Relaxed structures from a DFT study of an adlayer of atomic F on Co/Si-terminated CoSi(100)

They can include metastable forms and reference structures, such as a clean host or a free molecule. Learned potentials proposed many of the starting structures, and made any amorphous part.

A slab (Co48F24Si48), relaxed in rev-vdW-DF2 with the first 48 atoms held:
120
Lattice="12.4992 0 0 -3.1248 9.3744 0 0 0 22.5" pbc="T T F"
Co 0 2.219 6
Co 6.25 2.219 6
Co 3.125 5.344 6
Co 9.374 5.344 6
Co 0 8.469 6
Co 6.25 8.469 6
Si 0.983 0 6.055
Si 7.232 0 6.055
Si 4.107 3.125 6.055
Si 10.357 3.125 6.055
Si 0.983 6.25 6.055
Si 7.232 6.25 6.055
Si 4.687 0.58 6.874
Si 10.937 0.58 6.874
Co 2.468 1.562 6.929
Co 8.718 1.562 6.929
Si 1.562 3.704 6.874
Si 7.812 3.704 6.874
Co -0.657 4.687 6.929
Co 5.593 4.687 6.929
Si -1.562 6.829 6.874
Si 4.687 6.829 6.874
Co 2.468 7.812 6.929
Co 8.718 7.812 6.929
Co 4.687 2.468 8.21
Co 10.937 2.468 8.21
Co 1.562 5.593 8.21
Co 7.812 5.593 8.21
Co -1.562 8.718 8.21
Co 4.687 8.718 8.21
Si 0.58 1.562 8.264
Si 6.829 1.562 8.264
Si 3.704 4.687 8.264
Si 9.954 4.687 8.264
Si 0.58 7.812 8.264
Si 6.829 7.812 8.264
Co 5.344 0 9.139
Co 11.594 0 9.139
Si 3.125 0.983 9.084
Si 9.374 0.983 9.084
Co 2.219 3.125 9.139
Co 8.469 3.125 9.139
Si 0 4.107 9.084
Si 6.25 4.107 9.084
Co -0.906 6.25 9.139
Co 5.344 6.25 9.139
Si 3.125 7.232 9.084
Si 9.374 7.232 9.084
Co 0.016 2.237 10.389
Co 6.265 2.237 10.389
Co 3.14 5.362 10.389
Co 9.39 5.362 10.389
Co 0.016 8.487 10.389
Co 6.265 8.487 10.389
Si 0.967 0.005 10.537
Si 7.216 0.006 10.536
Si 4.092 3.131 10.537
Si 10.341 3.13 10.536
Si 0.967 6.255 10.536
Si 7.216 6.256 10.536
Co 2.485 1.532 11.269
Co 8.735 1.532 11.269
Co -0.641 4.657 11.269
Co 5.61 4.657 11.269
Co 2.485 7.782 11.269
Co 8.735 7.782 11.269
Si 4.684 0.532 11.361
Si 10.934 0.532 11.36
Si 1.558 3.658 11.359
Si 7.808 3.657 11.359
Si -1.565 6.784 11.359
Si 4.684 6.783 11.359
Co 4.801 2.357 12.531
Co 11.049 2.357 12.53
Co 1.676 5.483 12.532
Co 7.923 5.481 12.531
Co -1.447 8.607 12.532
Co 4.801 8.607 12.531
Si 0.714 1.784 12.819
Si 6.964 1.784 12.821
Si 3.839 4.911 12.82
Si 10.088 4.913 12.818
Si 0.717 8.032 12.821
Si 6.964 8.036 12.821
Co 2.382 3.056 13.443
Co 8.631 3.055 13.443
Co -0.742 6.181 13.444
Co 5.507 6.181 13.443
Co 2.383 9.305 13.445
Co 8.633 9.306 13.444
F 1.159 0.612 14.087
F 7.407 0.61 14.088
F 4.281 3.737 14.086
F 10.523 3.738 14.085
F 1.16 6.862 14.09
F 7.404 6.859 14.086
F 3.228 1.826 15.15
F 0.092 4.948 15.137
F 6.35 4.946 15.148
F 9.471 8.073 15.14
Si 4.214 0.518 15.222
Si 10.464 0.516 15.222
F 9.477 1.822 15.151
Si 1.079 3.64 15.213
Si 7.337 3.639 15.22
Si -2.041 6.766 15.217
Si 4.214 6.764 15.223
F 3.227 8.07 15.151
F -0.034 2.513 15.504
F 6.227 2.511 15.517
F 3.106 5.634 15.522
F 9.348 5.638 15.513
F -0.022 8.764 15.517
F 6.231 8.759 15.518
F 4.95 0.629 16.623
F 11.203 0.628 16.622
F 1.808 3.755 16.617
F 8.075 3.752 16.621
F -1.307 6.883 16.618
F 4.953 6.878 16.622
